Relaxed structures: Pm-3m BaNbO3(110) on Im-3m W(110)

4 cells of BaNbO3(110) on 13 of W(110), with [1-1-1] along [3-3-1]; the film is strained by +2.0% and −4.8% in the plane and +1.1% along its normal. The learned potential PET-MAD placed the film on the substrate, for up to three pairs of terminations. DFT then relaxed up to 6 Å on each side of the interface, with the rest of the substrate held and the rest of the film rigid, and the same atoms of each slab alone.

The interface (16 Ba, 16 Nb, 48 O and 78 W atoms), relaxed in r2SCAN+rVV10:
158
Lattice="-6.3832 2.5792 0 -3.6475 -12.8959 0 0 0 38.4" pbc="T T F"
W -5.47 -11.604 7.198
W -9.118 -9.024 7.198
W -6.382 -9.024 7.198
W -3.647 -9.024 7.198
W -7.294 -6.445 7.198
W -4.559 -6.445 7.198
W -1.823 -6.445 7.198
W -5.47 -3.866 7.198
W -2.735 -3.866 7.198
W -6.382 -1.287 7.198
W -3.647 -1.287 7.198
W -0.911 -1.287 7.198
W -4.559 1.292 7.198
W -10.03 -10.315 9.349
W -7.294 -10.315 9.349
W -4.558 -10.315 9.349
W -8.206 -7.736 9.349
W -5.47 -7.736 9.349
W -2.734 -7.736 9.349
W -6.382 -5.157 9.349
W -3.646 -5.157 9.349
W -7.294 -2.578 9.349
W -4.558 -2.578 9.349
W -1.823 -2.578 9.349
W -5.47 0.001 9.349
W -2.734 0.001 9.349
W -5.471 -11.606 11.577
W -9.119 -9.027 11.577
W -6.383 -9.027 11.577
W -3.647 -9.027 11.577
W -7.295 -6.448 11.577
W -4.559 -6.448 11.577
W -1.824 -6.448 11.577
W -5.471 -3.869 11.577
W -2.736 -3.869 11.577
W -6.383 -1.29 11.577
W -3.648 -1.29 11.577
W -0.912 -1.29 11.577
W -4.559 1.29 11.577
W -3.654 -12.888 13.81
W -7.299 -10.319 13.816
W -4.558 -10.315 13.806
W -8.2 -7.738 13.808
W -5.468 -7.745 13.804
W -2.725 -7.743 13.812
W -6.374 -5.159 13.819
W -3.645 -5.162 13.821
W -7.291 -2.576 13.814
W -4.567 -2.577 13.823
W -1.834 -2.571 13.811
W -5.485 0.004 13.819
W -2.748 0.005 13.811
W -9.13 -9.027 16.04
W -6.382 -9.021 16.04
W -3.614 -9.049 16.028
W -4.557 -6.441 16.048
W -8.172 -3.89 16.047
W -2.754 -3.872 16.039
W -0.938 -1.274 16.039
W -5.498 -11.61 16.051
W -7.25 -6.458 16.071
W -5.486 -3.857 16.085
W -6.395 -1.275 16.065
W -3.67 -1.288 16.077
W -4.58 1.293 16.059
W -3.654 -5.198 18.136
W -7.337 -10.328 18.213
W -2.673 -7.737 18.165
W -1.877 -2.579 18.232
W -0.08 0.001 18.223
W -2.772 0.057 18.244
W -4.519 -10.324 18.275
W -5.402 -7.76 18.296
W -7.278 -2.621 18.311
W -4.612 -2.557 18.341
W -5.591 0.037 18.269
W -8.165 -7.747 18.352
W -6.275 -5.228 18.451
O -2.407 -6.149 19.642
O -3.573 1.29 19.907
O -3.058 -2.471 19.951
O -8.093 -7.69 20.325
Nb -5.494 -11.017 20.705
O -6.645 -5.266 20.718
Nb -6.286 -7.302 20.802
Nb -7.013 -3.281 20.913
Nb -1.317 -2.051 20.877
O -1.626 -0.107 21.176
Ba -8.797 -9.899 21.325
Ba -3.144 -8.489 21.294
Ba -3.824 -4.595 21.315
O -6.085 -9.249 21.391
O -7.442 -1.397 21.416
Ba -4.513 -0.751 21.358
O -4.209 -10.784 22.524
O -4.993 -6.852 22.507
O -5.643 -3.081 22.583
O -6.331 0.84 22.628
O -2.182 -6.35 22.705
O -2.889 -2.385 22.792
O -7.882 -7.557 22.911
O -3.61 1.388 22.866
Ba -6.135 -9.227 24.025
Ba -6.809 -5.334 24.018
Ba -7.506 -1.45 24.047
Ba -1.796 -0.154 23.982
Nb -9.329 -7.9 24.091
Nb -3.634 -6.612 24.103
O -3.984 -4.684 24.149
Nb -4.322 -2.748 24.119
Nb -5.021 1.115 24.131
O -9.047 -9.846 24.194
O -3.372 -8.559 24.15
O -4.734 -0.829 24.197
O -4.411 -10.812 25.577
O -7.945 -7.588 25.577
O -5.095 -6.943 25.577
O -2.245 -6.298 25.577
O -5.779 -3.074 25.577
O -2.929 -2.429 25.577
O -6.463 0.795 25.577
O -3.613 1.439 25.577
O -6.174 -9.198 27.037
O -6.858 -5.329 27.037
O -1.158 -4.04 27.037
O -1.842 -0.171 27.037
Nb -5.842 -11.135 27.052
Ba -9.006 -9.841 27.053
Ba -3.307 -8.551 27.053
Nb -6.526 -7.267 27.052
Ba -3.991 -4.682 27.053
Nb -7.21 -3.398 27.052
Nb -1.511 -2.108 27.052
Ba -4.675 -0.814 27.053
O -4.371 -10.813 28.43
O -5.055 -6.945 28.43
O -5.739 -3.076 28.43
O -6.422 0.793 28.43
O -7.231 -11.436 28.503
O -7.915 -7.567 28.503
O -2.215 -6.277 28.503
O -2.899 -2.409 28.503
Nb -3.212 -10.498 30.008
O -8.96 -9.825 29.978
O -3.26 -8.535 29.978
Nb -3.896 -6.629 30.008
O -3.944 -4.666 29.978
Nb -4.58 -2.76 30.008
O -4.628 -0.798 29.978
Nb -5.263 1.109 30.008
Ba -6.309 -9.144 30.11
Ba -6.992 -5.275 30.11
Ba -1.293 -3.985 30.11
Ba -1.977 -0.116 30.11
O -4.536 -10.78 31.221
O -5.22 -6.911 31.221
O -5.904 -3.042 31.221
O -6.588 0.827 31.221

The strained slab of Pm-3m BaNbO3(110) alone (16 Ba, 16 Nb and 48 O atoms), relaxed in r2SCAN+rVV10:
80
Lattice="-6.3832 2.5792 0 -3.6475 -12.8959 0 0 0 25.6" pbc="T T F"
O -8.092 -7.575 7.168
O -2.393 -6.285 7.168
O -3.077 -2.417 7.168
O -3.761 1.452 7.168
Ba -9.193 -9.804 8.259
Ba -3.494 -8.514 8.26
Ba -4.178 -4.646 8.259
Ba -4.861 -0.777 8.26
Nb -6.09 -11.13 8.376
O -6.096 -9.172 8.408
Nb -6.774 -7.261 8.376
O -6.781 -5.303 8.408
Nb -7.458 -3.393 8.376
Nb -1.759 -2.103 8.376
O -7.464 -1.434 8.408
O -1.765 -0.144 8.408
O -4.367 -10.777 9.881
O -5.051 -6.908 9.881
O -5.735 -3.039 9.881
O -6.419 0.83 9.882
O -7.198 -11.451 9.978
O -7.881 -7.582 9.978
O -2.182 -6.293 9.978
O -2.866 -2.424 9.978
Nb -3.012 -10.49 11.32
O -9.027 -9.84 11.337
Ba -6.172 -9.191 11.332
O -3.328 -8.551 11.337
Nb -3.696 -6.621 11.32
Ba -6.856 -5.322 11.332
O -4.012 -4.682 11.337
Ba -1.157 -4.032 11.332
Nb -4.38 -2.753 11.32
O -4.696 -0.813 11.337
Ba -1.841 -0.164 11.332
Nb -5.064 1.116 11.32
O -4.431 -10.815 12.797
O -7.965 -7.591 12.797
O -5.115 -6.946 12.797
O -2.266 -6.301 12.797
O -5.799 -3.077 12.797
O -2.95 -2.433 12.797
O -6.483 0.791 12.797
O -3.634 1.436 12.797
Nb -5.863 -11.139 14.271
Ba -9.027 -9.844 14.273
O -6.194 -9.201 14.256
Ba -3.328 -8.554 14.273
Nb -6.546 -7.27 14.271
O -6.878 -5.332 14.256
Ba -4.012 -4.685 14.273
O -1.179 -4.043 14.256
Nb -7.23 -3.401 14.271
Nb -1.531 -2.111 14.271
Ba -4.695 -0.817 14.273
O -1.863 -0.174 14.256
O -4.391 -10.817 15.65
O -5.075 -6.948 15.65
O -5.759 -3.079 15.65
O -6.443 0.79 15.65
O -7.935 -7.57 15.723
O -2.236 -6.281 15.723
O -2.92 -2.412 15.723
O -3.604 1.457 15.723
Nb -3.232 -10.501 17.227
O -8.98 -9.828 17.198
O -3.281 -8.538 17.198
Nb -3.916 -6.632 17.227
O -3.965 -4.67 17.198
Nb -4.6 -2.763 17.227
O -4.649 -0.801 17.198
Nb -5.284 1.106 17.227
Ba -6.329 -9.147 17.33
Ba -7.013 -5.278 17.33
Ba -1.314 -3.988 17.33
Ba -1.998 -0.12 17.33
O -4.557 -10.783 18.441
O -5.241 -6.914 18.441
O -5.925 -3.045 18.441
O -6.609 0.824 18.441
